Relaxed point defects in CdSiAs2 (I-42d)

Each is one defect in a periodic cell, named by the atoms that it adds and removes. Nearby atoms may have rearranged, and its site needn't be the most stable one. Unless it was free, the lattice is the bulk crystal's, which may come from another functional.

One Cd vacancy (As24Cd11Si12), loosely relaxed in r2SCAN:
47
Lattice="-8.8769 2.959 -5.4685 -2.959 8.8769 5.4685 2.959 8.8769 -5.4685" pbc="T T T"
Cd -5.963 8.998 -8.348
As -7.354 7.225 -6.898
As -4.474 10.608 -6.85
As -7.381 13.096 -6.832
Si -5.932 5.902 -5.474
Cd -2.97 8.859 -5.504
Si -5.928 17.735 -5.481
Cd -8.86 8.837 -5.44
Si -5.954 11.834 -5.441
Si -0.004 11.841 -5.44
Cd -8.876 14.8 -5.441
As -7.234 4.235 -4.412
As 1.336 7.645 -4.353
As -4.699 7.406 -4.111
As -1.258 10.34 -4.1
As -4.676 13.308 -4.105
As -7.144 16.276 -4.085
As -7.197 10.36 -4.042
Cd -8.799 5.772 -2.881
Si -5.955 2.996 -2.757
Cd -2.94 5.957 -2.74
Si -5.937 8.863 -2.716
Si 0.031 8.852 -2.736
Cd -2.993 11.829 -2.711
Si -5.914 14.782 -2.733
Si 0.049 14.804 -2.666
Cd -9.003 11.764 -2.615
As -4.42 4.219 -1.394
As -7.427 7.579 -1.416
As -1.449 7.621 -1.351
As -7.411 13.544 -1.4
As -1.48 13.536 -1.369
As -4.421 16.042 -1.382
As -4.446 10.098 -1.339
As -1.418 1.683 -1.246
As -10.498 10.187 -1.133
Cd -5.907 5.935 0.009
Si -2.944 8.866 0.011
Cd -5.913 11.877 0.007
Si -2.906 14.835 0.029
As -1.706 4.424 1.412
As -4.167 7.38 1.387
As -1.719 10.349 1.392
As -7.619 10.364 1.374
As -4.186 13.345 1.377
Cd -5.841 8.903 2.774
Si -2.965 11.833 2.783
